Relaxed structures: R-3m CaCN2(11-20) on Pnma YScO3(001)

3 cells of CaCN2(11-20) on 2 of YScO3(001), with [1-102] along [110]; the film is strained by −0.6% and −3.8% in the plane and +2.9% along its normal. The learned potential PET-MAD placed the film on the substrate, for up to three pairs of terminations. DFT then relaxed up to 6 Å on each side of the interface, with the rest of the substrate held and the rest of the film rigid, and the same atoms of each slab alone.

The interface (30 C, 30 Ca, 60 N, 84 O, 28 Sc and 28 Y atoms), relaxed in r2SCAN+rVV10:
260
Lattice="5.7148 7.8883 0 -5.7148 7.8883 0 0 0 50.4" pbc="T T F"
O 2.09 3.762 7.013
O -3.622 8.069 7.016
O 2.092 8.069 7.016
O 2.09 11.65 7.013
O 0.326 5.915 7.282
O 0.326 13.804 7.282
Sc 0.224 3.983 7.797
Y -3.105 5.919 7.785
Y 2.609 5.918 7.785
Sc -5.49 7.848 7.803
Sc 0.224 7.848 7.803
Y -2.638 9.862 7.753
Y 3.076 9.862 7.753
Sc 0.224 11.872 7.797
O -0.369 1.972 8.049
O -0.369 9.86 8.049
O -1.653 4.486 8.87
O -1.648 7.343 8.872
O 4.067 7.343 8.872
O -1.653 12.374 8.87
O 1.082 4.363 9.56
O -4.629 7.458 9.56
O 1.086 7.458 9.56
O 1.082 12.252 9.56
O -3.183 9.86 9.828
O 2.532 9.86 9.828
Y -0.357 5.912 10.338
Y -0.357 13.8 10.338
Sc -2.815 3.961 10.505
Sc -2.813 7.87 10.505
Sc 2.902 7.87 10.505
Sc -2.815 11.849 10.505
Y 0.382 1.973 10.615
Y 0.382 9.862 10.615
O -2.518 5.916 11.206
O 3.196 5.916 11.206
O -1.103 3.376 11.544
O -1.103 8.46 11.544
O 4.611 8.46 11.544
O -1.103 11.264 11.544
O 1.756 3.413 12.177
O -3.959 8.42 12.177
O 1.756 8.42 12.177
O 1.756 11.301 12.177
O 0.326 5.916 12.5
O 0.326 13.805 12.5
Y -2.494 9.86 13.1
Y 3.221 9.86 13.1
Sc 0 0 13.202
Sc 0 3.944 13.202
Sc 0 7.888 13.202
Sc 0 11.832 13.202
Y -3.221 5.916 13.305
Y 2.494 5.916 13.305
O -0.326 1.972 13.904
O -0.326 9.86 13.904
O -1.756 4.476 14.228
O -1.756 7.357 14.228
O 3.959 7.357 14.228
O -1.756 12.364 14.228
O 1.102 4.476 14.885
O -4.613 7.357 14.885
O 1.102 7.357 14.885
O 1.102 12.364 14.885
O -3.183 9.86 15.209
O 2.531 9.86 15.209
Y -0.364 5.916 15.808
Y -0.364 13.805 15.808
Sc -2.857 3.944 15.911
Sc 2.857 3.944 15.911
Sc -2.857 7.888 15.911
Sc 2.857 7.888 15.911
Y 0.364 1.972 16.013
Y 0.364 9.86 16.013
O -2.531 5.916 16.613
O 3.183 5.916 16.613
O -1.102 3.413 16.936
O -1.102 8.42 16.936
O 4.613 8.42 16.936
O -1.102 11.301 16.936
O 1.756 3.413 17.594
O -3.959 8.42 17.594
O 1.756 8.42 17.594
O 1.756 11.301 17.594
O 0.326 5.916 17.917
O 0.326 13.805 17.917
Y -2.494 9.86 18.517
Y 3.221 9.86 18.517
Sc 0 0 18.619
Sc 0 3.944 18.619
Sc 0 7.888 18.619
Sc 0 11.832 18.619
Y -3.221 5.916 18.722
Y 2.494 5.916 18.722
O -0.326 1.972 19.321
O -0.326 9.86 19.321
O -1.756 4.476 19.644
O -1.756 7.357 19.644
O 3.959 7.357 19.644
O -1.756 12.364 19.644
O 1.095 4.475 20.326
O -4.606 7.341 20.291
O 1.119 7.36 20.289
O 1.137 12.366 20.264
O -3.181 9.865 20.63
O 2.547 9.861 20.643
Y -0.387 13.754 21.175
Sc -2.852 3.946 21.297
Y -0.328 5.956 21.285
Sc -2.856 7.915 21.304
Sc 2.851 7.876 21.33
Y 0.366 2.001 21.447
Sc 2.842 3.932 21.38
Y 0.381 9.852 21.394
O -2.509 5.919 21.955
O 3.152 5.926 22.054
O -0.973 11.444 22.143
O -1.025 8.333 22.245
O 4.608 8.43 22.306
O -1.126 3.428 22.388
O 1.682 3.319 23.014
O -3.986 8.361 23.019
O 1.71 8.464 23.016
O 1.754 11.362 23.047
O 0.318 13.787 23.332
O 0.329 5.938 23.499
Sc 5.62 7.821 23.947
Y 3.194 9.879 23.903
Sc -0.137 11.824 23.902
Y -3.17 5.897 23.997
Sc -0.117 7.997 24.009
Sc -0.097 3.932 24.089
Y 2.55 5.988 24.209
Y -2.73 9.75 24.234
O -0.342 1.937 24.701
O -0.531 9.928 24.673
O -1.965 12.168 24.762
O -1.915 7.513 24.864
O 3.864 7.578 24.89
O -1.82 4.501 25.008
N -4.724 7.082 26.032
N 1.088 4.42 26.097
N 1.102 7.336 26.072
C 1.681 8.414 26.194
N 0.859 12.517 26.212
C 0.876 13.748 26.178
N 2.291 9.475 26.265
C 1.608 3.341 26.369
Ca -0.96 6.132 26.392
Ca 4.636 8.883 26.607
N -3.508 10.175 26.607
Ca -1.253 11.43 26.682
N -1.436 7.994 28.128
Ca -3.831 8.165 28.144
Ca 1.888 10.87 28.141
N -1.368 2.786 28.22
N -1.601 13.322 28.181
Ca 1.735 5.559 28.271
C -0.923 9.088 28.326
C -0.975 3.931 28.394
C 4.645 6.525 28.387
N -0.428 10.197 28.536
N -0.612 5.088 28.562
N 5.16 7.614 28.597
C 1.832 2.845 30.096
N 2.243 4.001 30.093
C -3.891 5.509 30.099
N -3.449 6.65 30.084
N 1.397 7.006 30.133
C 1.843 8.152 30.108
N 2.293 9.288 30.084
N -4.284 9.575 30.097
N 1.388 12.248 30.105
Ca -1.005 1.469 30.182
Ca -1.037 6.762 30.168
Ca -1.023 11.968 30.156
N -1.407 2.984 32.011
C -1.018 4.14 32.013
N -0.634 5.298 32.016
Ca 1.836 5.457 32.014
C 4.697 6.769 32.013
N 5.08 7.927 32.016
Ca -3.879 8.086 32.014
N -1.407 8.243 32.011
C -1.018 9.399 32.013
N -0.635 10.556 32.016
Ca 1.836 10.715 32.014
N -1.407 13.502 32.011
Ca -1.021 1.512 33.9
C 1.84 2.825 33.9
N 2.223 3.983 33.902
C -3.875 5.454 33.9
N -3.492 6.612 33.902
Ca -1.021 6.771 33.9
N 1.45 6.928 33.897
C 1.84 8.084 33.9
N 2.223 9.242 33.902
N -4.265 9.557 33.897
Ca -1.021 12.03 33.9
N 1.45 12.187 33.897
N -1.407 2.984 35.783
C -1.018 4.14 35.785
N -0.634 5.298 35.788
Ca 1.836 5.457 35.786
C 4.697 6.769 35.785
N 5.08 7.927 35.788
Ca -3.879 8.086 35.786
N -1.407 8.243 35.783
C -1.018 9.399 35.785
N -0.635 10.556 35.788
Ca 1.836 10.715 35.786
N -1.407 13.502 35.783
Ca -1.021 1.512 37.672
C 1.84 2.825 37.672
N 2.223 3.983 37.675
C -3.875 5.454 37.672
N -3.492 6.612 37.675
Ca -1.021 6.771 37.672
N 1.45 6.928 37.669
C 1.84 8.084 37.672
N 2.223 9.242 37.675
N -4.265 9.557 37.669
Ca -1.021 12.03 37.672
N 1.45 12.187 37.669
Ca 1.842 5.463 39.529
Ca -3.873 8.092 39.529
Ca 1.842 10.721 39.529
N -1.446 2.994 39.576
C -1.018 4.141 39.581
N -0.588 5.287 39.583
C 4.697 6.77 39.581
N 5.127 7.917 39.583
N -1.446 8.253 39.576
C -1.018 9.399 39.581
N -0.588 10.546 39.583
N -1.446 13.511 39.576
C 1.841 2.852 41.394
N 2.298 3.982 41.419
C -3.873 5.482 41.394
N -3.417 6.612 41.419
N 1.39 6.979 41.387
C 1.841 8.111 41.394
N 2.298 9.241 41.419
N -4.325 9.608 41.387
N 1.39 12.238 41.387
Ca -1.01 1.51 41.535
Ca -1.01 6.769 41.535
Ca -1.01 12.028 41.535
Ca 1.863 5.506 43.147
Ca -3.852 8.135 43.147
Ca 1.863 10.765 43.147
N -1.581 3.061 43.325
C -0.985 4.132 43.334
N -0.392 5.204 43.309
C 4.73 6.762 43.334
N 5.323 7.833 43.309
N -1.581 8.32 43.325
C -0.985 9.391 43.334
N -0.392 10.463 43.309
N -1.581 13.579 43.325

The strained slab of R-3m CaCN2(11-20) alone (30 C, 30 Ca and 60 N atoms), relaxed in r2SCAN+rVV10:
120
Lattice="5.7148 7.8883 0 -5.7148 7.8883 0 0 0 30.24" pbc="T T F"
N 1.261 1.766 6.709
C 1.856 2.839 6.695
N 2.454 3.909 6.69
C -3.859 5.469 6.694
N -3.257 6.537 6.689
N 1.262 7.028 6.712
C 1.857 8.1 6.694
N 2.456 9.17 6.687
N 1.258 12.287 6.709
Ca -0.999 1.518 6.821
Ca -0.998 6.777 6.822
Ca -1.001 12.036 6.822
Ca 1.849 5.454 8.457
Ca -3.866 8.082 8.455
Ca 1.849 10.713 8.455
N -1.456 2.999 8.576
C -1.009 4.137 8.566
N -0.563 5.275 8.552
C 4.705 6.766 8.566
N 5.151 7.904 8.551
N -1.456 8.258 8.577
C -1.009 9.395 8.566
N -0.564 10.534 8.552
N -1.456 13.517 8.577
Ca -1.021 1.494 10.439
C 1.835 2.814 10.405
N 2.267 3.962 10.4
C -3.88 5.443 10.405
N -3.448 6.591 10.399
Ca -1.021 6.753 10.439
N 1.404 6.925 10.41
C 1.835 8.073 10.405
N 2.267 9.221 10.398
N -4.31 9.554 10.409
Ca -1.021 12.012 10.439
N 1.404 12.183 10.409
N -1.411 2.968 12.288
C -1.021 4.124 12.291
N -0.638 5.282 12.294
Ca 1.833 5.441 12.291
C 4.694 6.753 12.291
N 5.077 7.911 12.294
Ca -3.882 8.07 12.291
N -1.411 8.227 12.288
C -1.021 9.383 12.291
N -0.638 10.541 12.294
Ca 1.833 10.7 12.291
N -1.411 13.486 12.288
Ca -1.025 1.496 14.177
C 1.836 2.809 14.177
N 2.219 3.967 14.18
C -3.879 5.439 14.177
N -3.495 6.596 14.18
Ca -1.025 6.755 14.177
N 1.446 6.912 14.174
C 1.836 8.068 14.177
N 2.219 9.226 14.18
N -4.268 9.542 14.174
Ca -1.025 12.014 14.177
N 1.446 12.171 14.174
N -1.411 2.968 16.06
C -1.021 4.124 16.063
N -0.638 5.282 16.066
Ca 1.833 5.441 16.063
C 4.694 6.753 16.063
N 5.077 7.911 16.066
Ca -3.882 8.07 16.063
N -1.411 8.227 16.06
C -1.021 9.383 16.063
N -0.638 10.541 16.066
Ca 1.833 10.7 16.063
N -1.411 13.486 16.06
Ca -1.025 1.496 17.949
C 1.836 2.809 17.949
C -3.879 5.439 17.949
Ca -1.025 6.755 17.949
N 1.446 6.912 17.946
C 1.836 8.068 17.949
N -4.268 9.542 17.946
Ca -1.025 12.014 17.949
N 1.446 12.171 17.946
N 2.219 3.967 17.952
N -3.495 6.596 17.952
N 2.219 9.226 17.952
Ca 1.838 5.447 19.806
Ca -3.876 8.076 19.806
Ca 1.838 10.706 19.806
N -1.45 2.978 19.854
C -1.022 4.125 19.858
N -0.591 5.271 19.861
C 4.693 6.754 19.858
N 5.124 7.901 19.861
N -1.45 8.237 19.854
C -1.022 9.384 19.858
N -0.591 10.53 19.861
N -1.45 13.496 19.854
C 1.838 2.837 21.671
N 2.295 3.966 21.696
C -3.877 5.466 21.671
N -3.42 6.596 21.696
N 1.386 6.963 21.664
C 1.838 8.095 21.671
N 2.295 9.225 21.696
N -4.329 9.592 21.664
N 1.386 12.222 21.664
Ca -1.014 1.494 21.812
Ca -1.014 6.753 21.812
Ca -1.014 12.012 21.812
Ca 1.859 5.49 23.424
Ca -3.855 8.12 23.424
Ca 1.859 10.749 23.424
N -1.585 3.046 23.603
C -0.988 4.117 23.612
N -0.395 5.188 23.586
C 4.726 6.746 23.612
N 5.319 7.817 23.586
N -1.585 8.304 23.603
C -0.988 9.375 23.612
N -0.395 10.447 23.586
N -1.585 13.563 23.603
